Relaxed crystal structures

NbCoP2 (Pnma), relaxed in r2SCAN:
{"group": "Pnma", "cell": {"a": 5.337, "b": 3.33, "c": 12.137}, "sites": [["Nb", "4c", 0.008, 0.25, 0.1719], ["Co", "4c", 0.0087, 0.25, 0.4146], ["P", "4c", 0.1366, 0.25, 0.6864], ["P", "4c", 0.2042, 0.25, 0.9629]]}

BaCoP2 (Cmcm), relaxed in r2SCAN:
{"group": "Cmcm", "cell": {"a": 5.018, "b": 12.2, "c": 5.779}, "sites": [["Ba", "4c", 0, 0.3319, 0.25], ["Co", "4a", 0, 0, 0], ["P", "8g", 0.2786, 0.0844, 0.25]]}

BaPaP2 (R-3m), relaxed in r2SCAN:
{"group": "R-3m", "cell": {"a": 4.195, "c": 21.93}, "sites": [["Ba", "3a", 0, 0, 0], ["Pa", "3b", 0, 0, 0.5], ["P", "6c", 0, 0, 0.2336]]}

BaPaP2 (R-3m), relaxed in PBEsol:
{"group": "R-3m", "cell": {"a": 4.128, "c": 21.492}, "sites": [["Ba", "3a", 0, 0, 0], ["Pa", "3b", 0, 0, 0.5], ["P", "6c", 0, 0, 0.233]]}

CaPaP2 (R-3m), relaxed in r2SCAN:
{"group": "R-3m", "cell": {"a": 4.058, "c": 19.991}, "sites": [["Ca", "3a", 0, 0, 0], ["Pa", "3b", 0, 0, 0.5], ["P", "6c", 0, 0, 0.2441]]}

CaPaP2 (I41/amd), relaxed in r2SCAN:
{"group": "I4_1/amd", "origin": 1, "cell": {"a": 5.685, "c": 11.576}, "sites": [["Pa", "4a", 0, 0, 0], ["Ca", "4b", 0, 0, 0.5], ["P", "8e", 0, 0, 0.2408]]}

CaPaP2 (Fd-3m), relaxed in r2SCAN:
{"group": "Fd-3m", "origin": 2, "cell": {"a": 11.482}, "sites": [["Ca", "16c", 0, 0, 0], ["Pa", "16d", 0.5, 0.5, 0.5], ["P", "32e", 0.2561, 0.2561, 0.2561]]}

BaPaP2 (Fd-3m), relaxed in r2SCAN:
{"group": "Fd-3m", "origin": 2, "cell": {"a": 12.128}, "sites": [["Ba", "16c", 0, 0, 0], ["Pa", "16d", 0.5, 0.5, 0.5], ["P", "32e", 0.2669, 0.2669, 0.2669]]}

PaCuP2 (P3m1), relaxed in r2SCAN:
{"group": "P3m1", "cell": {"a": 3.99, "c": 6.002}, "sites": [["Pa", "1a", 0, 0, 0], ["Cu", "1c", "2/3", "1/3", 0.3753], ["P", "1b", "1/3", "2/3", 0.2657], ["P", "1c", "2/3", "1/3", 0.7596]]}

BaPdP2 (Cmcm), relaxed in r2SCAN:
{"group": "Cmcm", "cell": {"a": 5.152, "b": 12.22, "c": 6.079}, "sites": [["Ba", "4c", 0, 0.3379, 0.25], ["Pd", "4a", 0, 0, 0], ["P", "8g", 0.2881, 0.0961, 0.25]]}

RuRhP2 (P21/m), relaxed in r2SCAN:
{"group": "P2_1/m", "cell": {"a": 5.418, "b": 3.437, "c": 5.909, "beta": 89.41}, "sites": [["Ru", "2e", -0.0101, 0.25, 0.204], ["Rh", "2e", 0.4881, 0.25, 0.2942], ["P", "2e", 0.179, 0.25, 0.5777], ["P", "2e", 0.6992, 0.25, 0.9183]]}
